Relaxed structures: GaAs/GaAs0.4375P0.5625 on GaAs0.4375P0.5625(001)

Each layer is strained to the substrate's lattice, and an alloy is one quasirandom cell.

A superlattice of the two layers (As33Ga48P15), relaxed in r2SCAN:
96
Lattice="7.8206 0 0 0 7.8206 0 0 0 33.8374" pbc="T T T"
Ga 3.922 3.913 0.688
Ga 7.812 3.948 0.716
Ga 0.003 7.781 0.701
Ga 3.908 7.818 0.67
As 1.963 3.917 2.132
As 1.963 7.814 2.13
As 5.858 7.814 2.128
As 5.859 3.917 2.15
Ga 1.956 1.955 3.566
Ga 5.865 1.95 3.571
Ga 1.966 5.865 3.579
Ga 5.856 5.871 3.584
As 0.002 1.954 5.011
As 3.909 1.954 5.013
As 0.002 5.867 5.012
As 3.91 5.867 5.03
Ga 0.002 0.001 6.456
Ga 3.909 0.004 6.462
Ga 0.001 3.91 6.454
Ga 3.91 3.906 6.46
As 1.954 0.001 7.899
As 5.867 0.001 7.899
As 1.954 3.909 7.9
As 5.867 3.909 7.899
Ga 1.955 1.954 9.341
Ga 5.866 1.955 9.341
Ga 1.955 5.867 9.34
Ga 5.866 5.866 9.341
As 0.001 1.953 10.78
As 3.91 1.953 10.782
As 0.001 5.868 10.783
As 3.91 5.868 10.783
Ga -0.001 0.002 12.227
Ga 3.911 0.001 12.23
Ga 0.004 3.909 12.218
Ga 3.906 3.91 12.221
As 5.867 3.908 13.65
As 1.954 0.003 13.672
As 5.867 0.003 13.674
As 1.953 3.908 13.669
Ga 1.956 1.956 15.121
Ga 5.865 1.97 15.109
Ga 1.947 5.865 15.108
Ga 5.874 5.852 15.097
As 3.916 5.854 16.53
As 3.916 1.967 16.557
As 7.815 1.967 16.556
As 7.816 5.856 16.555
Ga 7.779 0.001 17.978
Ga 0.003 3.911 18.02
Ga 3.909 3.925 18.006
Ga 3.951 7.807 17.961
P 5.859 3.918 19.348
P 5.858 7.812 19.346
P 1.963 3.92 19.371
As 1.962 7.812 19.364
Ga 1.998 1.997 20.741
Ga 5.829 1.956 20.674
Ga 5.863 5.863 20.709
Ga 1.955 5.826 20.776
P 3.937 1.961 22.085
As 7.8 1.959 22.104
P 3.933 5.859 22.085
P 7.796 5.858 22.088
Ga 3.961 3.913 23.433
Ga 3.954 7.818 23.426
Ga 7.767 3.962 23.487
Ga 7.775 7.765 23.48
As 1.97 3.926 24.848
P 5.848 3.926 24.845
As 1.97 7.803 24.849
P 5.848 7.804 24.846
Ga 5.86 1.962 26.167
Ga 5.816 5.857 26.216
Ga 1.955 1.955 26.26
Ga 2.008 5.865 26.309
As 3.936 1.963 27.653
As 7.791 1.964 27.653
P 3.939 5.856 27.652
As 7.795 5.857 27.652
Ga 3.965 7.769 29.024
Ga 7.807 3.913 29.112
Ga 3.926 3.961 29.063
Ga 7.762 7.819 29.074
P 1.972 3.929 30.421
P 5.85 3.926 30.445
As 1.97 7.806 30.42
P 5.846 7.804 30.446
Ga 2.014 2 31.783
Ga 5.808 1.957 31.761
Ga 1.956 5.824 31.838
Ga 5.862 5.862 31.817
As 7.816 1.962 33.149
P 3.916 1.964 33.172
P 3.914 5.857 33.173
P 7.815 5.856 33.171
